Relaxed structures: F-43m GaP(110) on P4/nmm SrHCl(101)

6 cells of GaP(110) on 4 of SrHCl(101), with [1-10] along [10-1]; the film is strained by +4.8% and +0.2% in the plane and −0.7% along its normal. The learned potential PET-MAD placed the film on the substrate, for up to three pairs of terminations. DFT then relaxed up to 6 Å on each side of the interface, with the rest of the substrate held and the rest of the film rigid, and the same atoms of each slab alone.

The interface (48 Cl, 60 Ga, 48 H, 60 P and 48 Sr atoms), relaxed in r2SCAN+rVV10:
264
Lattice="0 8.0546 0 -16.3382 0 0 0 0 53.76" pbc="T T F"
Cl -14.293 1.542 7.18
Cl -10.208 1.542 7.18
Cl -6.124 1.542 7.18
Cl -2.039 1.542 7.18
H -14.297 4.833 7.57
H -10.213 4.833 7.57
H -6.128 4.833 7.57
H -2.044 4.833 7.57
Sr -16.336 3.484 8.211
Sr -12.252 3.484 8.211
Sr -8.167 3.484 8.211
Sr -4.082 3.484 8.211
Sr -14.294 7.026 8.719
Sr -10.209 7.026 8.719
Sr -6.125 7.026 8.719
Sr -2.04 7.026 8.719
H -16.336 5.835 9.28
H -12.252 5.835 9.28
H -8.167 5.835 9.28
H -4.083 5.835 9.28
Cl -16.336 0.856 9.991
Cl -12.251 0.856 9.991
Cl -8.167 0.856 9.991
Cl -4.082 0.856 9.991
Cl -14.297 3.701 10.578
Cl -10.212 3.701 10.578
Cl -6.128 3.701 10.578
Cl -2.043 3.701 10.578
H -14.297 6.797 11.159
H -10.212 6.797 11.159
H -6.128 6.797 11.159
H -2.043 6.797 11.159
Sr -12.253 5.591 11.823
Sr -8.168 5.591 11.823
Sr -4.084 5.591 11.823
Sr 0.001 5.591 11.823
Sr -14.296 0.992 12.203
Sr -10.211 0.992 12.203
Sr -6.127 0.992 12.203
Sr -2.042 0.992 12.203
H -12.254 7.824 12.909
H -8.169 7.824 12.909
H -4.085 7.824 12.909
H 0 7.824 12.909
Cl -12.254 2.91 13.43
Cl -8.169 2.91 13.43
Cl -4.085 2.91 13.43
Cl 0 2.91 13.43
Cl -14.296 5.718 14.148
Cl -10.211 5.718 14.148
Cl -6.127 5.718 14.148
Cl -2.042 5.718 14.148
H -14.296 0.805 14.669
H -10.211 0.805 14.669
H -6.127 0.805 14.669
H -2.042 0.805 14.669
Sr -12.254 7.646 15.384
Sr -8.169 7.646 15.384
Sr -4.085 7.646 15.384
Sr 0 7.646 15.384
Sr -14.296 3.054 15.715
Sr -10.211 3.054 15.715
Sr -6.127 3.054 15.715
Sr -2.042 3.054 15.715
H -12.254 1.841 16.43
H -8.169 1.841 16.43
H -4.085 1.841 16.43
H 0 1.841 16.43
Cl -12.254 4.982 16.951
Cl -8.169 4.982 16.951
Cl -4.085 4.982 16.951
Cl 0 4.982 16.951
Cl -14.296 7.79 17.668
Cl -10.211 7.79 17.668
Cl -6.127 7.79 17.668
Cl -2.042 7.79 17.668
H -14.296 2.876 18.19
H -10.211 2.876 18.19
H -6.127 2.876 18.19
H -2.042 2.876 18.19
Sr -12.254 1.662 18.904
Sr -8.169 1.662 18.904
Sr -4.085 1.662 18.904
Sr 0 1.662 18.904
Sr -14.296 5.126 19.236
Sr -10.211 5.126 19.236
Sr -6.127 5.126 19.236
Sr -2.042 5.126 19.236
H -12.254 3.912 19.95
H -8.169 3.912 19.95
H -4.085 3.912 19.95
H 0 3.912 19.95
Cl -12.254 7.053 20.471
Cl -8.169 7.053 20.471
Cl -4.085 7.053 20.471
Cl 0 7.053 20.471
Cl -14.296 1.806 21.189
Cl -10.211 1.806 21.189
Cl -6.127 1.806 21.189
Cl -2.042 1.806 21.189
H -14.296 4.948 21.71
H -10.211 4.948 21.71
H -6.127 4.948 21.71
H -2.042 4.948 21.71
Sr -16.332 3.733 22.387
Sr -12.247 3.7 22.392
Sr -8.16 3.749 22.392
Sr -4.092 3.729 22.443
Sr -10.195 7.148 22.738
Sr -14.297 7.118 22.818
Sr -6.109 7.18 22.827
Sr -2.045 7.201 22.81
H -12.216 5.955 23.38
H -8.091 5.987 23.504
H -0.095 6 23.515
H -4.068 5.97 23.601
Cl -12.294 0.966 23.908
Cl -8.142 1.041 23.942
Cl -16.328 0.977 24.153
Cl -4.075 1.033 24.181
Cl -14.351 4.047 24.412
Cl -10.1 3.852 24.507
Cl -2.038 3.91 24.72
Cl -6.158 3.877 24.774
H -10.131 6.87 25.191
H -14.309 6.89 25.41
H -6.065 7.006 25.506
H -2.027 7.036 25.673
Sr -12.168 5.659 25.794
Sr -16.299 5.663 25.989
Sr -10.286 1.135 26.114
Sr -8.164 5.74 26.071
Sr -4.093 5.693 26.168
Sr -1.923 1.396 26.332
Sr -6.436 1.295 26.354
Sr -13.93 0.827 26.734
Cl -12.334 3.057 26.731
H -11.99 7.734 26.678
H -8.358 7.977 26.908
Cl -15.761 3.022 27.078
Cl -4.037 2.995 27.364
Cl -8.862 3.219 27.589
H -15.293 7.18 27.881
H -4.162 7.503 27.905
P -6.342 5.327 29.029
P -11.782 5.301 29.092
P -1.123 5.254 29.095
P -1.075 1.132 29.238
P -11.794 1.189 29.216
P -6.378 1.237 29.29
Ga -5.025 7.334 29.334
Ga -16.083 7.2 29.353
Ga -16.308 3.211 29.509
Ga -10.59 3.256 29.509
Ga -5.239 3.274 29.57
Ga -10.708 7.26 29.748
Ga -13.176 1.212 31.134
P -14.507 3.24 31.063
Ga -13.157 5.261 31.059
Ga -7.627 5.269 31.053
Ga -2.289 5.28 31.143
P -14.504 7.25 31.114
Ga -7.703 1.246 31.179
Ga -2.318 1.179 31.198
P -3.574 3.249 31.201
P -8.989 3.271 31.198
P -8.955 7.263 31.217
P -3.619 7.252 31.203
Ga -15.87 3.243 33.049
P -11.794 5.246 33.032
P -6.323 5.247 33.05
P -0.868 5.251 33.049
P -11.774 1.23 33.058
P -6.315 1.228 33.09
P -0.864 1.226 33.068
Ga -4.995 3.242 33.09
Ga -10.435 3.256 33.077
Ga -15.879 7.259 33.059
Ga -10.45 7.253 33.089
Ga -5.013 7.256 33.087
Ga -13.157 1.224 34.974
Ga -7.711 1.224 34.974
Ga -2.265 1.224 34.974
P -14.484 3.238 34.974
P -9.038 3.238 34.974
P -3.592 3.238 34.974
Ga -13.157 5.251 34.974
Ga -7.711 5.251 34.974
Ga -2.265 5.251 34.974
P -14.484 7.265 34.974
P -9.038 7.265 34.974
P -3.592 7.265 34.974
P -11.761 1.224 36.882
P -6.315 1.224 36.882
P -0.869 1.224 36.882
Ga -15.88 3.238 36.882
Ga -10.434 3.238 36.882
Ga -4.988 3.238 36.882
P -11.761 5.252 36.882
P -6.315 5.252 36.882
P -0.869 5.252 36.882
Ga -15.88 7.265 36.882
Ga -10.434 7.265 36.882
Ga -4.988 7.265 36.882
Ga -13.157 1.224 38.791
Ga -7.711 1.224 38.791
Ga -2.265 1.224 38.791
P -14.484 3.238 38.791
P -9.038 3.238 38.791
P -3.592 3.238 38.791
Ga -13.157 5.251 38.791
Ga -7.711 5.251 38.791
Ga -2.265 5.251 38.791
P -14.484 7.265 38.791
P -9.038 7.265 38.791
P -3.592 7.265 38.791
P -11.761 1.224 40.699
P -6.315 1.224 40.699
P -0.869 1.224 40.699
Ga -15.88 3.238 40.699
Ga -10.434 3.238 40.699
Ga -4.988 3.238 40.699
P -11.761 5.252 40.699
P -6.315 5.252 40.699
P -0.869 5.252 40.699
Ga -15.88 7.265 40.699
Ga -10.434 7.265 40.699
Ga -4.988 7.265 40.699
Ga -13.17 1.225 42.587
Ga -7.724 1.225 42.587
Ga -2.278 1.225 42.587
P -14.506 3.239 42.617
P -9.06 3.239 42.617
P -3.614 3.239 42.617
Ga -13.17 5.252 42.587
Ga -7.724 5.252 42.587
Ga -2.278 5.252 42.587
P -14.506 7.266 42.617
P -9.06 7.266 42.617
P -3.614 7.266 42.617
P -11.759 1.223 44.511
P -6.313 1.223 44.511
P -0.867 1.223 44.511
P -11.759 5.25 44.511
P -6.313 5.25 44.511
P -0.867 5.25 44.511
Ga -15.881 3.237 44.573
Ga -10.435 3.237 44.573
Ga -4.989 3.237 44.573
Ga -15.881 7.264 44.573
Ga -10.435 7.264 44.573
Ga -4.989 7.264 44.573
Ga -13.536 1.222 46.025
Ga -8.09 1.222 46.025
Ga -2.644 1.222 46.025
Ga -13.536 5.249 46.025
Ga -8.09 5.249 46.025
Ga -2.644 5.249 46.025
P -14.638 3.234 46.594
P -9.192 3.234 46.594
P -3.746 3.234 46.594
P -14.638 7.261 46.594
P -9.192 7.261 46.594
P -3.746 7.261 46.594

The strained slab of F-43m GaP(110) alone (60 Ga and 60 P atoms), relaxed in r2SCAN+rVV10:
120
Lattice="0 8.0546 0 -16.3382 0 0 0 0 30.72" pbc="T T F"
P -11.867 1.201 6.6
P -6.42 1.201 6.6
P -0.974 1.201 6.598
P -11.867 5.229 6.6
P -6.42 5.228 6.6
P -0.974 5.228 6.599
Ga -16.223 3.214 7.184
Ga -10.778 3.215 7.186
Ga -5.33 3.215 7.185
Ga -16.223 7.242 7.184
Ga -10.777 7.242 7.185
Ga -5.331 7.242 7.186
Ga -13.116 1.202 8.615
Ga -7.669 1.202 8.615
Ga -2.223 1.201 8.614
Ga -13.116 5.229 8.615
Ga -7.669 5.229 8.615
Ga -2.223 5.229 8.614
P -14.438 3.215 8.683
P -8.991 3.215 8.684
P -3.545 3.215 8.684
P -14.438 7.242 8.683
P -8.991 7.242 8.684
P -3.545 7.242 8.684
P -11.745 1.201 10.576
P -6.299 1.201 10.576
P -0.853 1.201 10.576
Ga -15.856 3.215 10.605
Ga -10.41 3.215 10.606
Ga -4.963 3.215 10.605
P -11.745 5.229 10.576
P -6.299 5.228 10.576
P -0.853 5.228 10.576
Ga -15.856 7.242 10.605
Ga -10.41 7.242 10.606
Ga -4.964 7.242 10.606
Ga -13.121 1.201 12.498
Ga -7.675 1.201 12.498
Ga -2.229 1.201 12.498
P -14.449 3.214 12.498
P -9.002 3.214 12.498
P -3.556 3.214 12.498
Ga -13.121 5.228 12.498
Ga -7.675 5.228 12.498
Ga -2.229 5.228 12.498
P -14.449 7.242 12.498
P -9.002 7.242 12.498
P -3.556 7.242 12.498
P -11.726 1.201 14.407
P -6.279 1.201 14.407
P -0.833 1.201 14.407
Ga -15.844 3.214 14.407
Ga -10.398 3.214 14.407
Ga -4.952 3.214 14.407
P -11.726 5.228 14.407
P -6.279 5.228 14.407
P -0.833 5.228 14.407
Ga -15.844 7.242 14.407
Ga -10.398 7.242 14.407
Ga -4.952 7.242 14.407
Ga -13.121 1.201 16.315
Ga -7.675 1.201 16.315
Ga -2.229 1.201 16.315
P -14.449 3.214 16.315
P -9.002 3.214 16.315
P -3.556 3.214 16.315
Ga -13.121 5.228 16.315
Ga -7.675 5.228 16.315
Ga -2.229 5.228 16.315
P -14.449 7.242 16.315
P -9.002 7.242 16.315
P -3.556 7.242 16.315
P -11.726 1.201 18.224
P -6.279 1.201 18.224
P -0.833 1.201 18.224
Ga -15.844 3.214 18.224
Ga -10.398 3.214 18.224
Ga -4.952 3.214 18.224
P -11.726 5.228 18.224
P -6.279 5.228 18.224
P -0.833 5.228 18.224
Ga -15.844 7.242 18.224
Ga -10.398 7.242 18.224
Ga -4.952 7.242 18.224
Ga -13.134 1.202 20.111
Ga -7.688 1.202 20.111
Ga -2.242 1.202 20.111
P -14.47 3.215 20.141
P -9.024 3.215 20.141
P -3.578 3.215 20.141
Ga -13.134 5.229 20.111
Ga -7.688 5.229 20.111
Ga -2.242 5.229 20.111
P -14.47 7.243 20.141
P -9.024 7.243 20.141
P -3.578 7.243 20.141
P -11.723 1.2 22.035
P -6.277 1.2 22.035
P -0.831 1.2 22.035
P -11.723 5.227 22.035
P -6.277 5.227 22.035
P -0.831 5.227 22.035
Ga -15.846 3.214 22.098
Ga -10.4 3.214 22.098
Ga -4.954 3.214 22.098
Ga -15.846 7.241 22.098
Ga -10.4 7.241 22.098
Ga -4.954 7.241 22.098
Ga -13.5 1.198 23.549
Ga -8.054 1.198 23.549
Ga -2.608 1.198 23.549
Ga -13.5 5.226 23.549
Ga -8.054 5.226 23.549
Ga -2.608 5.226 23.549
P -14.602 3.211 24.119
P -9.156 3.211 24.119
P -3.71 3.211 24.119
P -14.602 7.238 24.119
P -9.156 7.238 24.119
P -3.71 7.238 24.119
